Relaxed structures: KGeO6I

Films of KGeO6I with (11-20) faces were cut to different thicknesses. Each has the bulk's composition, and bare surfaces. The in-plane lattice was held at the bulk's, and all atoms relaxed.

KGeO6I (P312), relaxed in HSE06:
{"group": "P312", "cell": {"a": 5.02, "c": 6.097}, "sites": [["Ge", "1d", "1/3", "2/3", 0.5], ["I", "1f", "2/3", "1/3", 0.5], ["K", "1a", 0, 0, 0], ["O", "6l", 0.3838, 0.0034, 0.6736]]}

KGeO6I (P312), relaxed in PBEsol:
{"group": "P312", "cell": {"a": 5.047, "c": 6.038}, "sites": [["Ge", "1d", "1/3", "2/3", 0.5], ["I", "1f", "2/3", "1/3", 0.5], ["K", "1a", 0, 0, 0], ["O", "6l", 0.3822, 0.0015, 0.6788]]}

KGeO6I (P312), relaxed in r2SCAN+rVV10:
{"group": "P312", "cell": {"a": 5.017, "c": 5.956}, "sites": [["Ge", "1d", "1/3", "2/3", 0.5], ["I", "1f", "2/3", "1/3", 0.5], ["K", "1a", 0, 0, 0], ["O", "6l", 0.3817, 0.0018, 0.6792]]}

The (11-20) surface of KGeO6I (P312), 5.0 Å film, relaxed in HSE06:
18
Lattice="6.0971 0 0 0 8.6951 0 0 0 17.4594" pbc="T T F"
O 4.753 2.4 6.55
K 0.334 4.254 6.511
O 4.705 6.32 6.758
O 2.818 8.691 7.299
Ge 3.98 1.452 7.652
O 2.151 2.531 7.761
I 3.853 7.291 7.938
O 2.292 6.222 8.006
O 5.101 8.663 8.153
O 0.997 4.315 9.307
O 3.805 1.874 9.454
I 2.244 2.943 9.521
O 3.946 6.878 9.698
Ge 2.117 5.799 9.808
O 3.279 4.344 10.161
O 1.392 1.973 10.701
O 1.345 6.748 10.91
K 5.763 8.602 10.948

The (11-20) surface of KGeO6I (P312), 5.0 Å film, relaxed in PBEsol:
18
Lattice="6.0376 0 0 0 8.7414 0 0 0 17.4594" pbc="T T F"
O 4.734 2.414 6.537
K 0.333 4.287 6.575
O 4.671 6.349 6.715
O 2.749 0.006 7.277
Ge 3.933 1.468 7.638
O 2.136 2.546 7.752
I 3.809 7.327 7.913
O 2.236 6.23 7.985
O 5.08 8.71 8.135
O 0.957 4.339 9.325
O 3.801 1.859 9.475
I 2.228 2.956 9.547
O 3.902 6.916 9.707
Ge 2.105 5.838 9.822
O 3.289 4.377 10.182
O 1.367 1.978 10.745
O 1.304 6.785 10.922
K 5.704 8.657 10.885

The (11-20) surface of KGeO6I (P312), 5.0 Å film, relaxed in r2SCAN:
18
Lattice="6.0474 0 0 0 8.7086 0 0 0 17.4594" pbc="T T F"
K 0.396 4.289 6.501
O 4.801 2.399 6.588
O 4.719 6.316 6.785
O 2.815 0.005 7.292
Ge 3.99 1.455 7.67
O 2.172 2.546 7.726
O 2.269 6.213 7.98
I 3.841 7.296 7.953
O 5.105 8.67 8.189
O 0.943 4.315 9.27
O 3.779 1.859 9.479
I 2.207 2.942 9.506
O 3.875 6.9 9.734
Ge 2.057 5.809 9.789
O 3.232 4.359 10.168
O 1.328 1.962 10.674
O 1.247 6.753 10.872
K 5.651 8.644 10.958

The (11-20) surface of KGeO6I (P312), 5.0 Å film, relaxed in r2SCAN+rVV10:
18
Lattice="5.9554 0 0 0 8.6889 0 0 0 17.4594" pbc="T T F"
K 0.439 4.297 6.483
O 4.779 2.392 6.601
O 4.676 6.294 6.796
O 2.777 0.008 7.294
Ge 3.958 1.453 7.68
O 2.153 2.544 7.719
O 2.221 6.194 7.97
I 3.794 7.277 7.958
O 5.063 8.643 8.203
O 0.892 4.298 9.256
O 3.734 1.849 9.489
I 2.162 2.932 9.501
O 3.802 6.888 9.74
Ge 1.997 5.797 9.779
O 3.179 4.352 10.165
O 1.28 1.95 10.664
O 1.177 6.737 10.858
K 5.516 8.641 10.977

The (11-20) surface of KGeO6I (P312), 7.6 Å film, relaxed in HSE06:
27
Lattice="6.0971 0 0 0 8.6951 0 0 0 19.9828" pbc="T T F"
O 3.957 6.282 6.227
O 4.126 2.503 6.251
K 6.065 4.079 6.867
O 4.77 8.647 7.317
O 2.334 0.039 7.505
Ge 3.578 1.532 7.469
I 3.534 7.311 7.579
O 2.198 2.659 8.348
O 2.22 6.168 8.305
O 4.236 1.659 9.209
O 4.31 6.965 9.225
O 4.16 4.331 9.492
K 0 0.049 9.991
I 3.049 2.888 9.991
Ge 3.049 5.748 9.991
O 1.937 4.331 10.491
O 1.861 1.659 10.774
O 1.787 6.965 10.758
O 3.899 2.659 11.634
O 3.877 6.168 11.678
I 2.563 7.311 12.404
O 3.763 0.039 12.478
Ge 2.519 1.532 12.514
O 1.327 8.647 12.666
K 0.032 4.079 13.116
O 1.971 2.503 13.732
O 2.14 6.282 13.756

The (11-20) surface of KGeO6I (P312), 7.6 Å film, relaxed in PBEsol:
27
Lattice="6.0376 0 0 0 8.7414 0 0 0 19.9828" pbc="T T F"
O 4.114 2.538 6.247
O 3.889 6.298 6.19
K 5.99 4.11 7.027
O 4.734 8.698 7.269
Ge 3.54 1.541 7.447
O 2.259 0.058 7.508
I 3.477 7.348 7.554
O 2.143 2.675 8.332
O 2.147 6.191 8.307
O 4.222 1.654 9.198
O 4.289 6.997 9.219
O 4.151 4.359 9.483
K 0 0.031 9.991
I 3.019 2.897 9.991
Ge 3.019 5.78 9.991
O 1.887 4.359 10.5
O 1.815 1.654 10.784
O 1.748 6.997 10.764
O 3.894 2.675 11.65
O 3.891 6.191 11.676
I 2.56 7.348 12.428
O 3.779 0.058 12.475
Ge 2.498 1.541 12.536
O 1.304 8.698 12.714
K 0.047 4.11 12.956
O 1.923 2.538 13.736
O 2.149 6.298 13.793

The (11-20) surface of KGeO6I (P312), 7.6 Å film, relaxed in r2SCAN:
27
Lattice="6.0474 0 0 0 8.7086 0 0 0 19.9828" pbc="T T F"
O 3.871 6.265 6.209
O 4.071 2.534 6.255
K 5.998 4.11 7.017
O 4.701 8.661 7.262
O 2.253 0.051 7.531
Ge 3.521 1.534 7.451
I 3.462 7.317 7.559
O 2.149 6.164 8.319
O 2.137 2.664 8.355
O 4.207 1.649 9.188
O 4.273 6.977 9.209
O 4.137 4.341 9.469
K 0 0.036 9.991
I 3.024 2.886 9.991
Ge 3.024 5.757 9.991
O 1.91 4.341 10.514
O 1.84 1.649 10.795
O 1.775 6.977 10.774
O 3.91 2.664 11.628
O 3.899 6.164 11.664
I 2.586 7.317 12.423
O 3.795 0.051 12.451
Ge 2.527 1.534 12.531
O 1.346 8.661 12.721
K 0.05 4.11 12.966
O 1.976 2.534 13.728
O 2.176 6.265 13.774

The (11-20) surface of KGeO6I (P312), 7.6 Å film, relaxed in r2SCAN+rVV10:
27
Lattice="5.9554 0 0 0 8.6889 0 0 0 19.9828" pbc="T T F"
O 3.936 2.551 6.249
O 3.717 6.236 6.198
K 5.879 4.109 7.061
O 4.577 8.64 7.211
Ge 3.413 1.532 7.441
O 2.139 0.054 7.567
I 3.347 7.298 7.551
O 2.052 6.149 8.349
O 2.046 2.656 8.382
O 4.139 1.639 9.16
O 4.204 6.961 9.175
O 4.076 4.33 9.437
K 0 0.029 9.991
I 2.978 2.875 9.991
Ge 2.978 5.743 9.991
O 1.879 4.33 10.546
O 1.816 1.639 10.823
O 1.752 6.961 10.808
O 3.909 2.656 11.6
O 3.903 6.149 11.633
O 3.816 0.054 12.416
I 2.609 7.298 12.432
Ge 2.543 1.532 12.542
O 1.378 8.64 12.772
K 0.077 4.109 12.922
O 2.02 2.551 13.733
O 2.238 6.236 13.785

The (11-20) surface of KGeO6I (P312), 10.1 Å film, relaxed in HSE06:
36
Lattice="6.0971 0 0 0 8.6951 0 0 0 22.5062" pbc="T T F"
O 3.875 2.52 6.21
O 3.707 6.264 6.224
K 5.8 4.1 6.844
O 4.617 8.651 7.227
Ge 3.43 1.521 7.446
O 2.202 0.041 7.56
I 3.41 7.311 7.594
O 2.033 2.608 8.413
O 2.103 6.243 8.436
O 4.184 1.685 9.139
O 4.335 6.918 9.138
O 4.058 4.325 9.37
K 0.151 0.014 9.808
I 2.997 2.893 9.968
Ge 3.049 5.772 10.035
O 1.928 4.337 10.549
O 1.998 1.601 10.895
O 2.087 7.106 10.946
O 4.01 2.758 11.56
O 4.099 5.948 11.611
O 4.169 8.685 11.957
Ge 3.048 1.424 12.471
I 3.1 7.24 12.538
K 5.946 4.361 12.699
O 2.039 8.672 13.136
O 1.762 2.57 13.368
O 1.913 6.033 13.367
O 3.994 1.896 14.071
O 4.064 6.955 14.093
I 2.688 2.963 14.912
O 3.895 4.388 14.946
Ge 2.667 5.868 15.06
O 1.48 4.304 15.279
K 0.297 8.447 15.662
O 2.39 1.917 16.282
O 2.222 6.867 16.296

The (11-20) surface of KGeO6I (P312), 10.1 Å film, relaxed in PBEsol:
36
Lattice="6.0376 0 0 0 8.7414 0 0 0 22.5062" pbc="T T F"
O 3.859 2.565 6.213
O 3.648 6.287 6.177
K 5.755 4.11 7.001
O 4.581 8.709 7.179
Ge 3.387 1.532 7.426
O 2.128 0.058 7.55
I 3.358 7.35 7.56
O 1.963 2.618 8.4
O 2.033 6.269 8.423
O 4.155 1.674 9.134
O 4.317 6.946 9.119
O 4.039 4.347 9.349
K 0.154 0.006 9.777
I 2.954 2.904 9.968
Ge 3.017 5.803 10.02
O 1.871 4.374 10.551
O 1.937 1.603 10.914
O 2.045 7.148 10.93
O 3.993 2.777 11.576
O 4.1 5.974 11.592
O 4.166 0.003 11.955
Ge 3.021 1.432 12.487
I 3.083 7.275 12.538
K 5.884 4.376 12.729
O 1.999 8.718 13.157
O 1.721 2.575 13.387
O 1.882 6.045 13.372
O 4.004 1.899 14.083
O 4.074 6.988 14.106
I 2.679 2.979 14.946
O 3.91 4.429 14.956
Ge 2.651 5.903 15.08
O 1.456 4.338 15.327
K 0.282 8.48 15.505
O 2.39 1.916 16.329
O 2.179 6.935 16.293

The (11-20) surface of KGeO6I (P312), 10.1 Å film, relaxed in r2SCAN:
36
Lattice="6.0474 0 0 0 8.7086 0 0 0 22.5062" pbc="T T F"
O 3.84 2.561 6.233
O 3.637 6.256 6.203
K 5.796 4.101 7.011
O 4.561 8.669 7.19
Ge 3.382 1.525 7.436
O 2.133 0.055 7.566
I 3.348 7.318 7.573
O 1.961 2.609 8.42
O 2.034 6.245 8.437
O 4.139 1.672 9.135
O 4.294 6.925 9.123
O 4.017 4.331 9.351
K 0.152 0.008 9.768
I 2.951 2.894 9.971
Ge 3.01 5.781 10.027
O 1.881 4.355 10.564
O 1.956 1.594 10.917
O 2.057 7.124 10.942
O 3.99 2.769 11.564
O 4.091 5.949 11.589
O 4.166 0 11.942
Ge 3.037 1.427 12.479
I 3.097 7.249 12.535
K 5.895 4.362 12.738
O 2.031 8.686 13.156
O 1.753 2.571 13.383
O 1.909 6.027 13.371
O 4.014 1.891 14.069
O 4.086 6.963 14.086
I 2.7 2.964 14.933
O 3.914 4.409 14.94
Ge 2.665 5.879 15.07
O 1.486 4.314 15.317
K 0.252 8.456 15.495
O 2.41 1.901 16.303
O 2.208 6.915 16.273

The (11-20) surface of KGeO6I (P312), 10.1 Å film, relaxed in r2SCAN+rVV10:
36
Lattice="5.9554 0 0 0 8.6889 0 0 0 22.5062" pbc="T T F"
O 3.563 6.232 6.204
O 3.787 2.581 6.261
K 5.756 4.111 7.082
O 4.497 8.648 7.185
Ge 3.327 1.523 7.443
O 2.071 0.058 7.575
I 3.28 7.299 7.571
O 1.895 2.599 8.435
O 1.967 6.228 8.442
O 4.075 1.658 9.145
O 4.232 6.905 9.116
O 3.956 4.317 9.347
K 0.148 0.003 9.766
I 2.893 2.884 9.979
Ge 2.954 5.766 10.025
O 1.826 4.345 10.574
O 1.906 1.588 10.932
O 2.013 7.112 10.942
O 3.942 2.767 11.564
O 4.05 5.932 11.574
O 4.129 0.001 11.932
Ge 3.002 1.422 12.481
I 3.063 7.229 12.527
K 5.808 4.347 12.74
O 2 8.662 13.16
O 1.723 2.56 13.39
O 1.881 6.002 13.361
O 3.989 1.883 14.064
O 4.06 6.943 14.071
I 2.675 2.955 14.935
O 3.885 4.402 14.931
Ge 2.628 5.867 15.063
O 1.459 4.304 15.321
K 0.2 8.455 15.424
O 2.169 6.925 16.245
O 2.393 1.888 16.302
